Relaxed structures: FrGaP

Films of FrGaP with (100) faces were cut to different thicknesses. Each has the bulk's composition, and bare surfaces. Indices refer to the conventional cell of the ordered crystal (Immm). The in-plane lattice was held at the bulk's, and all atoms relaxed.

The (100) surface of FrGaP (Immm), 3.9 Å film, relaxed in r2SCAN:
12
Lattice="9.7528 0 0 0 10.9738 0 0 0 14.925" pbc="T T F"
Ga 1.177 5.487 5.809
Ga 8.576 5.487 5.809
Fr 4.876 2.652 6.263
Fr 4.876 8.322 6.263
P 2.79 5.487 7.125
P 6.963 5.487 7.125
P 2.086 0 7.8
P 7.666 0 7.8
Fr 0 2.835 8.662
Fr 0 8.139 8.662
Ga 3.7 0 9.116
Ga 6.053 0 9.116

The (100) surface of FrGaP (Immm), 3.9 Å film, relaxed in PBEsol:
12
Lattice="9.5191 0 0 0 10.7205 0 0 0 14.925" pbc="T T F"
Ga 1.178 5.36 5.796
Ga 8.342 5.36 5.796
Fr 4.76 2.558 6.284
Fr 4.76 8.163 6.284
P 2.776 5.36 7.147
P 6.743 5.36 7.147
P 1.983 0 7.778
P 7.536 0 7.778
Fr 0 2.803 8.641
Fr 0 7.918 8.641
Ga 3.582 0 9.129
Ga 5.937 0 9.129

The (100) surface of FrGaP (Immm), 5.8 Å film, relaxed in r2SCAN:
18
Lattice="9.7528 0 0 0 10.9738 0 0 0 16.85" pbc="T T F"
Fr 4.876 3.348 5.997
Fr 4.876 7.625 5.997
P 3.648 0 6.289
P 6.104 0 6.289
Ga 1.239 5.487 6.899
Ga 8.513 5.487 6.899
Ga 3.282 0 8.425
Ga 6.471 0 8.425
Fr 0 2.187 8.425
P 2.893 5.487 8.425
P 6.86 5.487 8.425
Fr 0 8.787 8.425
Ga 1.239 5.487 9.951
Ga 8.513 5.487 9.951
P 3.648 0 10.561
P 6.104 0 10.561
Fr 4.876 3.348 10.853
Fr 4.876 7.625 10.853

The (100) surface of FrGaP (Immm), 5.8 Å film, relaxed in PBEsol:
18
Lattice="9.5191 0 0 0 10.7205 0 0 0 16.85" pbc="T T F"
Fr 4.76 3.284 6.016
Fr 4.76 7.436 6.016
P 3.558 0 6.275
P 5.961 0 6.275
Ga 1.237 5.36 6.926
Ga 8.282 5.36 6.926
Ga 3.209 0 8.425
Ga 6.31 0 8.425
Fr 0 2.145 8.425
P 2.925 5.36 8.425
P 6.594 5.36 8.425
Fr 0 8.576 8.425
Ga 1.237 5.36 9.924
Ga 8.282 5.36 9.924
P 3.558 0 10.575
P 5.961 0 10.575
Fr 4.76 3.284 10.834
Fr 4.76 7.436 10.834

The (100) surface of FrGaP (Immm), 7.7 Å film, relaxed in r2SCAN:
24
Lattice="9.7528 0 0 0 10.9738 0 0 0 18.7751" pbc="T T F"
Fr 4.876 2.604 6.07
Fr 4.876 8.37 6.07
Ga 1.22 5.487 6.66
Ga 8.532 5.487 6.66
P 2.703 0 7.248
P 7.05 0 7.248
P 3.009 5.487 7.857
P 6.744 5.487 7.857
Fr 0 2.067 8.3
Fr 0 8.907 8.3
Ga 3.592 0 9.249
Ga 6.161 0 9.249
Ga 1.285 5.487 9.526
Ga 8.468 5.487 9.526
Fr 4.876 3.42 10.475
Fr 4.876 7.554 10.475
P 1.868 0 10.918
P 7.885 0 10.918
P 2.173 5.487 11.527
P 7.579 5.487 11.527
Ga 3.656 0 12.115
Ga 6.097 0 12.115
Fr 0 2.883 12.705
Fr 0 8.091 12.705

The (100) surface of FrGaP (Immm), 7.7 Å film, relaxed in PBEsol:
24
Lattice="9.5191 0 0 0 10.7205 0 0 0 18.7751" pbc="T T F"
Fr 4.76 2.548 6.093
Fr 4.76 8.172 6.093
Ga 1.214 5.36 6.689
Ga 8.306 5.36 6.689
P 2.651 0 7.257
P 6.868 0 7.257
P 3.049 5.36 7.847
P 6.47 5.36 7.847
Fr 0 2.033 8.303
Fr 0 8.688 8.303
Ga 3.461 0 9.296
Ga 6.058 0 9.296
Ga 1.299 5.36 9.479
Ga 8.221 5.36 9.479
Fr 4.76 3.328 10.472
Fr 4.76 7.393 10.472
P 1.71 0 10.928
P 7.809 0 10.928
P 2.109 5.36 11.518
P 7.41 5.36 11.518
Ga 3.546 0 12.086
Ga 5.973 0 12.086
Fr 0 2.812 12.682
Fr 0 7.909 12.682
